Relaxed surfaces of V7In (I4/mmm)

Miller indices refer to the conventional cell with roughly a = 4.3 Å, c = 12.3 Å. A slab's termination, or an adsorbate's site, needn't be the most stable one. Unless it was free, the lattice is the bulk crystal's, which may come from another functional.

A (001) slab (3 In and 21 V atoms), relaxed in PBEsol with the first 12 atoms held:
24
Lattice="4.2394 0 0 0 4.2394 0 0 0 31.3949" pbc="T T F"
V 2.12 0 11.749
V 0 2.12 11.749
In 0 0 13.463
V 2.12 2.12 13.463
V 2.12 0 15.177
V 0 2.12 15.177
V 2.12 2.12 16.504
V 0 0 16.605
V 2.12 0 17.932
V 0 2.12 17.932
V 0 0 19.646
In 2.12 2.12 19.646
In 2.12 2.12 7.143
V 0 0 7.573
V 2.12 0 8.93
V 0 2.12 8.93
V 0 0 10.294
V 2.12 2.12 10.434
V 2.12 0 21.361
V 0 2.12 21.361
V 0 0 22.732
V 2.12 2.12 22.767
V 2.12 0 24.02
V 0 2.12 24.02

A (112) slab (8 In and 56 V atoms), relaxed in PBEsol:
64
Lattice="5.9954 0 0 0 13.7429 0 0 0 25.3935" pbc="T T F"
V 0 2.728 7.586
V 2.998 2.962 7.648
In 0 12.405 8.148
V 1.59 0.949 8.22
V 4.406 0.949 8.22
In 0 5.623 8.25
V 1.647 7.854 8.331
V 4.348 7.854 8.331
V 2.998 5.835 8.711
V 2.998 12.669 8.683
V 1.465 3.514 9.268
V 4.531 3.514 9.268
V 1.302 10.317 9.357
V 4.694 10.317 9.357
V 0 8.352 10.03
V 2.998 1.512 10.053
V 0 1.575 10.062
V 2.998 8.395 10.119
V 1.472 13.257 10.594
V 4.523 13.257 10.594
V 1.483 6.409 10.662
V 4.513 6.409 10.662
V 0 4.298 11.344
V 0 11.087 11.293
In 2.998 11.106 11.32
In 2.998 4.24 11.377
V 1.537 2.021 12.015
V 4.459 2.021 12.015
V 1.505 8.924 12.021
V 4.491 8.924 12.021
V 0 0.114 12.611
V 2.998 0.186 12.694
V 0 7.018 12.699
V 2.998 7.09 12.783
V 1.461 5.183 13.379
V 4.534 5.183 13.379
V 1.493 12.023 13.372
V 4.502 12.023 13.372
V 2.998 2.906 14.05
In 0 2.964 14.016
In 0 9.841 14.073
V 2.998 9.86 14.1
V 1.515 0.795 14.732
V 4.48 0.795 14.732
V 1.525 7.69 14.8
V 4.47 7.69 14.8
V 2.998 5.63 15.331
V 0 5.692 15.341
V 0 12.552 15.275
V 2.998 12.594 15.364
V 1.696 10.63 16.036
V 4.299 10.63 16.036
V 1.533 3.69 16.125
V 4.463 3.69 16.125
V 0 1.369 16.682
V 0 8.278 16.711
In 2.998 1.581 17.143
V 1.351 13.093 17.063
V 4.645 13.093 17.063
V 1.408 6.255 17.174
V 4.587 6.255 17.174
In 2.998 8.542 17.245
V 0 4.242 17.746
V 2.998 4.476 17.807

A (100) slab (5 In and 35 V atoms), relaxed in PBEsol:
40
Lattice="4.2394 0 0 0 12.3661 0 0 0 23.0387" pbc="T T F"
In 0 6.183 6.956
V 2.12 1.683 7.379
V 0 3.02 7.407
V 0 9.346 7.407
V 2.12 10.683 7.379
V 2.12 4.461 7.515
V 2.12 7.905 7.515
V 0 0 7.573
V 0 4.551 9.291
V 2.12 6.183 9.304
V 0 7.815 9.291
V 0 1.677 9.44
V 2.12 3.114 9.418
V 2.12 9.252 9.418
V 0 10.689 9.44
In 2.12 0 9.521
V 0 0 11.519
V 2.12 1.823 11.519
V 0 3.14 11.519
V 2.12 4.496 11.519
In 0 6.183 11.519
V 2.12 7.871 11.519
V 0 9.226 11.519
V 2.12 10.543 11.519
In 2.12 0 13.518
V 0 1.677 13.599
V 2.12 3.114 13.621
V 2.12 9.252 13.621
V 0 10.689 13.599
V 0 4.551 13.748
V 2.12 6.183 13.735
V 0 7.815 13.748
V 0 0 15.465
V 2.12 4.461 15.524
V 2.12 7.905 15.524
V 0 3.02 15.631
V 0 9.346 15.631
V 2.12 1.683 15.66
V 2.12 10.683 15.66
In 0 6.183 16.083

A (118) slab (8 In and 56 V atoms), relaxed in PBEsol:
64
Lattice="5.9954 0 0 2.9977 13.4911 0 0 0 25.2513" pbc="T T F"
V 1.55 2.12 7.522
V 4.445 2.12 7.522
In 2.998 10.826 7.677
V 2.998 4.017 7.921
V 5.995 4.013 7.989
V 5.995 11.04 8.057
V 1.359 5.91 8.588
V 4.636 5.91 8.588
V 4.571 12.929 8.607
V 7.42 12.929 8.607
In 5.995 8.244 8.757
V 5.995 1.42 9.209
V 2.998 1.471 9.316
V 2.998 8.147 9.274
V 1.529 3.448 9.839
V 4.467 3.448 9.839
V 4.503 10.27 9.916
V 7.487 10.27 9.916
V 5.995 12.242 10.541
V 2.998 12.251 10.521
V 5.995 5.505 10.556
In 2.998 5.555 10.697
V 1.434 0.703 11.118
V 4.561 0.703 11.118
V 4.537 7.707 11.258
V 7.454 7.707 11.258
V 2.998 9.541 11.86
V 2.998 2.862 11.999
In 5.995 2.862 12.002
V 5.995 9.608 11.989
V 4.505 11.494 12.414
V 7.486 11.494 12.414
V 1.49 5.001 12.837
V 4.505 5.001 12.837
In 2.998 0.142 13.249
V 5.995 0.141 13.253
V 5.995 6.886 13.262
V 2.998 6.953 13.392
V 4.537 8.787 13.993
V 7.454 8.787 13.993
V 1.563 2.301 14.133
V 4.432 2.301 14.133
In 2.998 10.939 14.554
V 2.998 4.243 14.73
V 5.995 4.252 14.71
V 5.995 10.989 14.696
V 1.492 6.224 15.335
V 4.503 6.224 15.335
V 4.467 13.046 15.413
V 7.524 13.046 15.413
V 5.995 1.532 15.935
V 2.998 1.583 16.042
V 2.998 8.347 15.977
In 5.995 8.25 16.495
V 1.424 3.566 16.645
V 4.571 3.566 16.645
V 4.636 10.584 16.664
V 7.354 10.584 16.664
V 5.995 5.455 17.194
V 2.998 12.477 17.331
V 5.995 12.482 17.262
In 2.998 5.668 17.575
V 1.447 0.883 17.729
V 4.548 0.883 17.729

A (101) slab (3 In and 21 V atoms), relaxed in PBEsol with the first 10 atoms held:
24
Lattice="4.2394 0 0 -2.1197 6.5363 0 0 0 26.0348" pbc="T T F"
V 2.12 2.852 10.734
In 0 4.474 11.29
V 2.12 6.096 11.846
V 2.12 0.91 12.309
V 0 2.165 12.739
V 2.12 3.787 13.295
V 0 5.408 13.851
V 0 0.127 14.282
V 2.12 1.478 14.745
In 0 3.099 15.301
In 0 5.66 7.211
V 0 0.793 8.047
V 2.12 2.173 8.363
V 0 3.414 8.768
V 2.12 5.154 9.299
V 2.12 0.191 9.762
V 0 1.488 10.293
V 2.12 4.657 15.881
V 0 6.03 16.305
V 0 0.855 16.908
V 2.12 2.388 17.168
V 0 3.934 17.886
V 2.12 5.245 18.116
V 2.12 0.32 18.437

A (116) slab (12 In and 84 V atoms), relaxed in PBEsol:
96
Lattice="5.9954 0 0 0 21.8271 0 0 0 24.75" pbc="T T F"
In 2.998 0.034 7.211
V 0 0.31 7.623
V 1.46 2.232 7.953
V 4.536 2.232 7.953
V 1.541 13.074 8.07
V 4.454 13.074 8.07
V 2.998 4.14 8.152
V 2.998 15.037 8.197
V 0 4.19 8.264
V 0 15.033 8.276
In 0 19.399 8.536
V 1.348 6.105 8.644
V 4.647 6.105 8.644
In 0 8.488 8.56
V 1.327 17.031 8.62
V 4.669 17.031 8.62
V 2.998 8.525 9.094
V 2.998 19.387 9.064
V 1.588 10.585 9.516
V 4.407 10.585 9.516
V 1.494 21.54 9.511
V 4.501 21.54 9.511
V 0 12.63 9.843
V 0 1.788 9.915
V 2.998 1.796 9.892
V 2.998 12.692 9.916
V 1.566 3.837 10.179
V 4.429 3.837 10.179
V 1.535 14.727 10.154
V 4.46 14.727 10.154
V 0 5.97 10.647
V 0 16.868 10.617
In 2.998 16.943 10.731
In 2.998 6.053 10.775
V 1.478 8.262 11.076
V 4.517 8.262 11.076
V 1.465 19.156 11.078
V 4.53 19.156 11.078
V 2.998 10.173 11.526
V 2.998 21.08 11.484
V 0 10.229 11.567
V 0 21.151 11.62
V 1.503 1.271 11.817
V 4.492 1.271 11.817
V 1.457 12.158 11.81
V 4.539 12.158 11.81
In 0 3.501 12.372
V 2.998 3.505 12.38
In 0 14.419 12.378
V 2.998 14.415 12.37
V 1.457 5.761 12.94
V 4.539 5.761 12.94
V 1.503 16.648 12.933
V 4.492 16.648 12.933
V 0 18.596 13.13
V 0 7.691 13.183
V 2.998 7.746 13.224
V 2.998 18.666 13.266
V 1.478 9.658 13.674
V 4.517 9.658 13.674
V 1.465 20.591 13.672
V 4.53 20.591 13.672
In 2.998 0.976 14.019
In 2.998 11.866 13.975
V 0 1.052 14.133
V 0 11.95 14.103
V 1.535 3.192 14.596
V 4.46 3.192 14.596
V 1.566 14.082 14.571
V 4.429 14.082 14.571
V 2.998 5.228 14.834
V 0 16.131 14.835
V 0 5.29 14.907
V 2.998 16.123 14.858
V 1.588 7.335 15.234
V 4.407 7.335 15.234
V 1.494 18.206 15.239
V 4.501 18.206 15.239
V 2.998 9.394 15.656
V 2.998 20.36 15.686
V 1.327 0.889 16.13
V 4.669 0.889 16.13
V 1.348 11.814 16.106
V 4.647 11.814 16.106
In 0 9.432 16.19
In 0 20.347 16.214
V 0 2.887 16.474
V 0 13.73 16.486
V 2.998 2.882 16.553
V 2.998 13.78 16.598
V 1.541 4.846 16.68
V 4.454 4.846 16.68
V 1.46 15.688 16.797
V 4.536 15.688 16.797
V 0 17.609 17.127
In 2.998 17.886 17.539

A (112) slab (4 In and 28 V atoms), relaxed in PBEsol with the first 12 atoms held:
32
Lattice="5.9954 0 0 0 6.8714 0 0 0 24.6236" pbc="T T F"
V 1.499 6.452 10.747
V 4.497 6.452 10.747
V 0 4.256 11.348
In 2.998 4.256 11.348
V 1.499 2.059 11.949
V 4.497 2.059 11.949
V 0 0.121 12.675
V 2.998 0.212 12.719
V 1.499 5.145 13.445
V 4.497 5.145 13.445
In 0 2.948 14.045
V 2.998 2.948 14.045
V 0 2.731 7.554
V 2.998 3.025 7.637
V 1.62 0.997 8.141
V 4.375 0.997 8.141
In 0 5.633 8.322
V 2.998 5.776 8.766
V 1.45 3.5 9.269
V 4.545 3.5 9.269
V 0 1.535 10.026
V 2.998 1.53 10.026
V 1.51 0.785 14.76
V 4.485 0.785 14.76
V 0 5.631 15.297
V 2.998 5.698 15.389
V 1.708 3.687 16.026
V 4.288 3.687 16.026
V 0 1.295 16.713
V 1.341 6.187 17.074
V 4.654 6.187 17.074
In 2.998 1.546 17.152

A (316) slab (10 In and 70 V atoms), relaxed in PBEsol:
80
Lattice="9.1193 0 0 -1.2361 10.8433 0 0 0 26.1759" pbc="T T F"
V 0.235 8.899 7.662
V 2.771 9.336 7.759
In 4.014 5.377 7.978
V 5.611 9.427 7.983
V 0.137 0.006 8.306
V 2.657 0.501 8.552
In 1.075 2.883 8.579
V 6.732 6.21 8.581
V 5.071 1.184 8.71
V 0.004 6.677 8.773
V 2.289 7.408 8.78
V 7.608 2.193 9.155
V 4.939 7.945 9.235
V 7.522 8.616 9.474
V 3.621 3.105 9.592
V 6.025 3.952 9.728
V 0.875 9.319 9.809
V 8.423 4.52 9.943
V 3.381 10.005 9.896
V 2.027 5.199 10.215
In 5.943 10.641 10.372
V 0.672 0.484 10.536
V 4.668 5.712 10.616
V 3.178 1.045 10.877
V 7.037 6.509 10.857
V 5.551 1.842 10.977
V 0.361 7.19 11.072
V 8.115 2.459 11.395
In 2.974 7.773 11.41
V 1.673 2.997 11.549
V 5.592 8.403 11.897
V 4.052 3.693 11.967
V 8.03 9.109 11.981
V 6.487 4.443 12.231
V 1.3 9.808 12.17
In 0.04 4.958 12.542
V 3.955 10.389 12.569
V 7.827 0.152 12.947
V 2.661 5.534 12.915
V 1.087 0.907 13.009
V 5.076 6.214 13.167
V 7.455 6.97 13.229
V 3.502 1.587 13.261
In 6.123 2.163 13.634
V 0.972 7.576 13.607
V 8.796 2.678 13.945
V 3.627 8.157 14.006
V 2.111 3.428 14.209
V 6.016 8.856 14.195
V -0.665 9.562 14.279
V 4.49 4.125 14.626
V 7.168 4.663 14.781
In 1.953 10.192 14.766
V 4.566 10.775 15.104
V 0.612 5.279 15.199
V 8.245 0.612 15.319
V 2.985 6.076 15.299
V 1.495 1.41 15.56
V 5.491 6.637 15.64
In 8.103 7.324 15.803
V 4.136 1.922 15.961
V 6.86 2.601 16.233
V 1.546 7.96 16.28
V 0.139 3.17 16.448
V 4.052 8.646 16.367
V 2.542 4.016 16.584
V 6.524 9.349 16.702
V -0.012 10.019 16.941
V 7.674 4.928 17.021
V 6.159 0.445 17.403
V 2.638 10.557 17.396
V 1.092 5.937 17.466
V 8.55 0.911 17.595
In 5.088 4.238 17.597
V 3.507 6.62 17.624
V 6.026 7.116 17.87
In 2.149 1.745 18.198
V -0.684 8.538 18.193
V 2.156 8.629 18.417
V 4.692 9.066 18.514

A (114) slab (5 In and 35 V atoms), relaxed in PBEsol:
40
Lattice="5.9954 0 0 2.9977 8.6125 0 0 0 23.4031" pbc="T T F"
In 2.998 2.383 7.003
V 2.998 6.621 7.434
V 1.664 0.017 7.517
V 4.331 0.017 7.517
V 5.995 2.529 7.541
V 5.995 6.678 7.514
V 4.541 4.645 7.622
V 7.45 4.645 7.622
V 2.998 0.242 9.524
V 1.503 2.566 9.516
V 4.492 2.566 9.516
V 4.438 6.664 9.463
V 7.553 6.664 9.463
In 5.995 0.331 9.617
V 2.998 4.624 9.562
V 5.995 4.597 9.581
V 2.998 2.452 11.642
V 4.497 4.482 11.572
V 7.494 4.482 11.572
V 2.998 6.791 11.702
In 5.995 6.791 11.702
V 1.499 0.488 11.831
V 4.496 0.488 11.831
V 5.995 2.518 11.761
V 5.995 0.346 13.841
V 2.998 0.373 13.822
In 2.998 4.639 13.786
V 1.494 2.404 13.888
V 4.501 2.404 13.888
V 5.995 4.728 13.879
V 4.438 6.918 13.94
V 7.553 6.918 13.94
V 1.543 0.325 15.781
V 4.452 0.325 15.781
V 2.998 2.441 15.862
V 4.662 4.953 15.886
V 7.329 4.953 15.886
V 5.995 6.904 15.889
V 2.998 6.961 15.969
In 5.995 2.587 16.4

A (301) slab (8 In and 56 V atoms), relaxed in PBEsol with the first 24 atoms held:
64
Lattice="4.2394 0 0 -2.1197 18.6699 0 0 0 25.5973" pbc="T T F"
V 2.12 18.189 10.79
V 2.12 1.222 10.985
V 0 2.54 11.135
V 2.12 3.959 11.297
In 0 5.662 11.492
V 2.12 7.365 11.687
V 0 8.783 11.849
V 2.12 10.102 11.999
V 0 11.805 12.194
V 2.12 13.508 12.389
V 0 14.826 12.539
V 2.12 16.245 12.701
In 0 17.948 12.896
V 0 0.981 13.091
V 2.12 2.4 13.253
V 0 3.718 13.403
V 2.12 5.421 13.598
V 0 7.124 13.793
V 2.12 8.443 13.943
V 0 9.861 14.105
In 2.12 11.564 14.3
V 0 13.267 14.495
V 2.12 14.686 14.657
V 0 16.004 14.807
In 0 5.974 7.217
V 2.12 7.772 7.706
V 0 9.191 7.77
V 2.12 10.531 7.873
V 0 12.253 8.226
V 2.12 13.987 8.257
V 0 15.296 8.469
In 0 18.475 8.47
V 2.12 16.708 8.781
V 0 1.441 9.11
V 2.12 2.864 9.12
V 0 4.128 9.232
V 2.12 5.935 9.385
V 0 7.542 9.505
V 2.12 8.94 9.755
V 0 10.392 9.901
In 2.12 12.033 10.139
V 0 13.676 10.286
V 2.12 15.105 10.477
V 0 16.55 10.536
V 2.12 17.702 15.073
V 2.12 0.68 15.266
V 0 2.117 15.327
V 2.12 3.545 15.506
In 0 5.199 15.65
V 2.12 6.866 15.911
V 0 8.333 16.037
V 0 11.293 16.26
V 2.12 9.794 16.364
V 2.12 13.003 16.639
V 0 14.326 16.637
V 2.12 15.747 16.713
V 0 0.53 17.048
V 2.12 1.946 17.335
In 0 17.414 17.313
V 0 3.251 17.543
V 2.12 5.01 17.558
V 0 6.693 17.903
V 2.12 8.035 17.968
V 0 9.683 17.955

A (101) slab (6 In and 42 V atoms), relaxed in PBEsol:
48
Lattice="6.8714 0 0 2.6155 8.0652 0 0 0 26.5908" pbc="T T F"
In 8.093 6.317 7.288
V 2.031 3.69 8.117
V 3.371 7.998 8.137
V 3.93 5.375 8.341
V 3.001 1.297 8.486
V 4.825 2.997 8.717
V 5.857 6.904 8.772
V 5.578 0.409 9.379
V 6.898 4.474 9.39
V 0.814 2.004 9.699
V 2.193 5.952 9.811
V 2.789 3.548 10.297
V 4.05 7.617 10.298
V 3.441 1.121 10.728
V 4.72 5.145 10.683
In 5.575 2.658 11.31
In 6.877 6.676 11.305
V 6.422 0.153 11.908
V 7.73 4.171 11.918
V 1.501 1.744 12.307
V 2.813 5.772 12.301
V 3.371 3.366 12.729
V 4.67 7.39 12.729
V 4.256 0.848 13.295
V 5.564 4.881 13.295
V 6.457 2.372 13.862
V 7.756 6.396 13.861
V 1.443 3.989 14.289
V 2.755 8.018 14.284
V 2.09 1.544 14.683
V 3.397 5.59 14.673
In 4.25 3.086 15.286
In 5.552 7.104 15.28
V 5.07 0.575 15.863
V 6.407 4.617 15.908
V 7.078 2.144 16.293
V 8.339 6.213 16.294
V 2.063 3.809 16.78
V 3.442 7.758 16.892
V 2.934 1.287 17.211
V 4.229 5.288 17.201
V 5.271 2.858 17.819
V 6.302 6.765 17.874
V 5.511 0.4 18.105
V 7.198 4.387 18.25
V 0.885 1.764 18.454
V 2.225 6.072 18.474
In 3.034 3.444 19.303

A (312) slab (8 In and 56 V atoms), relaxed in PBEsol:
64
Lattice="6.8714 0 0 1.6404 12.3434 0 0 0 25.02" pbc="T T F"
V 1.815 3.656 7.663
In 1.587 11.036 7.761
V 0.83 1.301 7.878
V 5.423 7.169 7.858
V 3.444 2.219 8.229
V 4.419 4.696 8.203
V 7.528 8.556 8.52
V 7.05 5.978 8.623
V 4.371 12.201 8.613
In 2.92 7.105 8.916
V 6.483 3.426 8.99
V 3.787 9.735 9.065
V 5.642 1.027 9.301
V 6.281 10.704 9.469
V 2.168 4.62 9.651
V 1.473 2.11 9.943
V 5.718 8.276 9.948
V 5.062 5.811 10.215
V 2.521 12.025 10.17
V 1.622 9.464 10.507
In 4.277 3.239 10.618
V 3.411 0.707 10.81
V 7.748 6.932 10.827
V 7.076 4.487 11.23
V 4.409 10.62 11.182
V 3.783 8.169 11.503
V 6.435 2.005 11.646
V 2.958 5.641 11.841
In 7.208 11.767 11.823
V 2.046 3.029 12.148
V 6.313 9.218 12.159
V 1.528 0.62 12.512
V 5.676 6.801 12.508
V 5.158 4.392 12.872
V 2.531 10.546 12.861
V 4.246 1.78 13.179
In 1.636 7.998 13.197
V 0.769 5.416 13.374
V 5.062 11.596 13.517
V 7 2.935 13.79
V 4.435 9.145 13.838
V 6.328 0.489 14.193
V 3.793 6.714 14.21
In 2.927 4.182 14.402
V 7.223 10.3 14.513
V 2.142 1.61 14.805
V 6.324 7.739 14.85
V 5.731 5.311 15.077
V 3.126 11.489 15.072
V 5.036 2.801 15.369
V 2.564 9.061 15.551
V 1.562 6.394 15.719
V 0.721 3.995 16.03
V 5.058 10.029 15.955
In 4.284 0.316 16.104
V 7.026 1.443 16.397
V 4.473 7.563 16.407
V 8.188 11.208 16.5
V 2.785 2.725 16.817
V 3.76 5.203 16.791
V 6.374 6.12 17.142
V 1.781 0.252 17.162
In 7.258 8.729 17.259
V 5.389 3.765 17.357

A (111) slab (14 In and 98 V atoms), relaxed in PBEsol:
112
Lattice="5.9954 0 0 0 25.4486 0 0 0 24.7566" pbc="T T F"
In 2.998 0.138 7.083
V 0 25.44 7.552
V 1.616 8.215 8.012
V 4.379 8.215 8.012
V 1.346 20.903 7.955
V 4.649 20.903 7.955
V 0 2.842 8.195
V 2.998 3.106 8.224
V 2.998 15.632 8.186
V 0 15.893 8.196
In 2.998 18.661 8.308
In 0 5.946 8.357
V 1.558 23.64 8.4
V 4.438 23.64 8.4
V 1.205 10.917 8.506
V 4.79 10.917 8.506
V 0 19.003 8.728
V 2.998 6.297 8.795
V 1.507 1.26 9.11
V 4.488 1.26 9.11
V 1.377 14.056 9.117
V 4.618 14.056 9.117
V 2.998 21.846 9.464
V 0 9.09 9.559
V 2.998 9.166 9.586
V 0 21.825 9.572
V 1.471 4.042 9.715
V 4.524 4.042 9.715
V 1.539 16.751 9.698
V 4.457 16.751 9.698
In 2.998 12.085 10.205
V 2.998 24.735 10.216
V 0 12.016 10.256
In 0 24.763 10.302
V 1.472 7.284 10.541
V 4.523 7.284 10.541
V 1.55 19.988 10.5
V 4.445 19.988 10.5
V 0 2.311 10.921
V 2.998 2.267 10.903
V 0 15.018 10.887
V 2.998 15.022 10.886
V 1.515 22.756 11.296
V 4.481 22.756 11.296
V 1.529 10.071 11.352
V 4.466 10.071 11.352
V 0 5.293 11.562
In 2.998 5.283 11.6
In 0 18.008 11.559
V 2.998 18 11.565
V 1.517 0.623 12.09
V 4.479 0.623 12.09
V 1.505 13.331 12.113
V 4.49 13.331 12.113
V 2.998 20.953 12.321
V 0 8.261 12.372
V 2.998 8.386 12.436
V 0 21.078 12.385
V 1.505 16.008 12.643
V 4.49 16.008 12.643
V 1.517 3.267 12.667
V 4.479 3.267 12.667
In 0 11.331 13.198
V 2.998 11.338 13.192
V 0 24.046 13.194
In 2.998 24.056 13.156
V 1.529 19.268 13.405
V 4.466 19.268 13.405
V 1.515 6.583 13.46
V 4.481 6.583 13.46
V 0 1.579 13.835
V 2.998 1.623 13.854
V 0 14.321 13.869
V 2.998 14.317 13.871
V 1.472 22.055 14.216
V 4.523 22.055 14.216
V 1.55 9.351 14.257
V 4.445 9.351 14.257
In 0 4.576 14.455
V 2.998 4.604 14.54
V 0 17.323 14.501
In 2.998 17.254 14.551
V 1.471 25.297 15.042
V 4.524 25.297 15.042
V 1.539 12.588 15.059
V 4.457 12.588 15.059
V 0 7.514 15.184
V 0 20.249 15.197
V 2.998 20.173 15.17
V 2.998 7.493 15.292
V 1.507 2.631 15.647
V 4.488 2.631 15.647
V 1.377 15.283 15.64
V 4.618 15.283 15.64
V 0 10.336 16.029
V 2.998 23.042 15.962
V 1.205 18.422 16.251
V 4.79 18.422 16.251
V 1.558 5.699 16.357
V 4.438 5.699 16.357
In 2.998 10.678 16.449
In 0 23.393 16.4
V 2.998 0.784 16.532
V 0 1.049 16.562
V 0 13.446 16.561
V 2.998 13.707 16.57
V 1.616 21.124 16.745
V 4.379 21.124 16.745
V 1.346 8.436 16.801
V 4.649 8.436 16.801
V 0 3.899 17.205
In 2.998 3.752 17.673

A (110) slab (4 In and 28 V atoms), relaxed in PBEsol with the first 16 atoms held:
32
Lattice="5.9954 0 0 -2.9977 6.1831 0 0 0 25.0519" pbc="T T F"
V 1.499 1.714 10.278
V 4.497 1.714 10.278
V -1.499 4.469 10.278
V 1.499 4.469 10.278
In 0 0 11.777
V 2.998 0 11.777
V 2.998 3.041 11.777
V 0 3.142 11.777
V 1.499 1.714 13.275
V 4.497 1.714 13.275
V -1.499 4.469 13.275
V 1.499 4.469 13.275
V 0 0 14.774
In 2.998 0 14.774
V 0 3.041 14.774
V 2.998 3.142 14.774
V 1.288 1.74 7.414
V 4.707 1.74 7.414
V -1.709 4.443 7.414
V 1.709 4.443 7.414
In 2.998 0 8.714
V 0 0 8.781
V 2.998 3.048 8.782
V 0 3.135 8.782
V 1.465 1.649 16.32
V 4.531 1.649 16.32
V -1.533 4.534 16.32
V 1.533 4.534 16.32
V 2.998 2.951 17.548
V 0 3.232 17.548
V 2.998 0 17.587
In 0 0 18.025

A (1 1 10) slab (9 In and 63 V atoms), relaxed in PBEsol with the first 28 atoms held:
72
Lattice="5.9954 0 0 0 16.2137 0 0 0 26.1216" pbc="T T F"
V 1.499 0.319 10.969
V 4.497 0.319 10.969
V 0 11.831 11.365
V 2.998 11.87 11.458
V 1.499 7.168 11.853
V 4.497 7.168 11.853
In 0 2.358 11.983
V 2.998 2.358 11.983
V 1.499 13.761 12.113
V 4.497 13.761 12.113
V 2.998 9.06 12.508
V 0 9.098 12.601
V 1.499 4.397 12.996
V 4.497 4.397 12.996
V 0 15.8 13.126
In 2.998 15.8 13.126
V 1.499 10.99 13.256
V 4.497 10.99 13.256
V 0 6.289 13.651
V 2.998 6.327 13.744
V 1.499 1.626 14.139
V 4.497 1.626 14.139
In 0 13.029 14.269
V 2.998 13.029 14.269
V 1.499 8.219 14.399
V 4.497 8.219 14.399
V 2.998 3.518 14.794
V 0 3.556 14.887
V 1.54 2.009 7.453
V 4.456 2.009 7.453
V 2.998 3.84 8.026
V 0 3.83 8.083
V 1.484 15.456 8.541
V 4.511 15.456 8.541
V 1.344 5.679 8.85
V 4.651 5.679 8.85
V 0 1.146 9.14
V 2.998 1.159 9.175
In 0 7.981 9.506
V 1.495 12.669 9.675
V 4.5 12.669 9.675
V 1.537 3.093 9.891
V 4.459 3.093 9.891
V 2.998 7.84 9.883
V 2.998 14.589 10.245
V 0 14.601 10.282
V 1.623 9.923 10.675
V 4.372 9.923 10.675
V 0 5.093 10.779
In 2.998 5.124 10.899
V 0 10.262 15.234
V 1.453 15.047 15.227
V 4.542 15.047 15.227
V 1.494 5.473 15.591
V 4.501 5.473 15.591
In 2.998 10.209 15.629
V 0 0.746 15.935
V 2.998 0.761 15.921
V 2.998 7.352 16.266
V 1.649 12.51 16.309
V 4.346 12.51 16.309
In 0 7.566 16.64
V 1.52 2.684 16.714
V 4.475 2.684 16.714
V 2.998 14.275 17.011
V 0 14.312 17.157
V 0 4.677 17.407
V 1.545 16.148 17.747
V 4.451 16.148 17.747
In 2.998 4.782 17.818
V 2.998 1.821 18.446
In 0 1.957 18.892

A (102) slab (6 In and 42 V atoms), relaxed in PBEsol:
48
Lattice="4.2394 0 0 0 14.9937 0 0 0 24.8587" pbc="T T F"
V 2.12 1.311 7.523
V 2.12 8.748 7.648
In 2.12 13.575 7.917
V 0 2.435 8.128
V 2.12 6.818 8.195
V 0 10.2 8.442
V 0 0.132 8.949
V 2.12 3.546 8.897
V 0 7.894 9.106
V 2.12 11.185 9.088
In 0 5.189 9.38
V 2.12 1.306 9.807
V 0 12.563 9.822
V 2.12 8.929 10.066
V 0 2.59 10.441
V 2.12 6.551 10.688
V 2.12 13.941 10.742
V 0 10.052 10.873
V 2.12 3.921 11.317
V 0 0.074 11.48
V 0 7.739 11.702
In 2.12 11.416 11.762
V 2.12 1.275 12.222
V 0 5.309 12.232
V 2.12 8.791 12.626
V 0 12.825 12.636
In 0 2.684 13.097
V 2.12 6.361 13.157
V 2.12 14.026 13.378
V 0 10.179 13.542
V 2.12 4.048 13.985
V 0 0.159 14.116
V 0 7.549 14.171
V 2.12 11.51 14.418
V 0 5.171 14.792
V 2.12 1.537 15.037
V 0 12.794 15.051
In 2.12 8.911 15.479
V 0 2.915 15.771
V 2.12 6.206 15.752
V 2.12 13.967 15.909
V 0 10.554 15.961
V 2.12 3.9 16.417
V 0 7.282 16.664
V 2.12 11.664 16.73
In 0 0.525 16.941
V 0 5.352 17.21
V 0 12.788 17.336
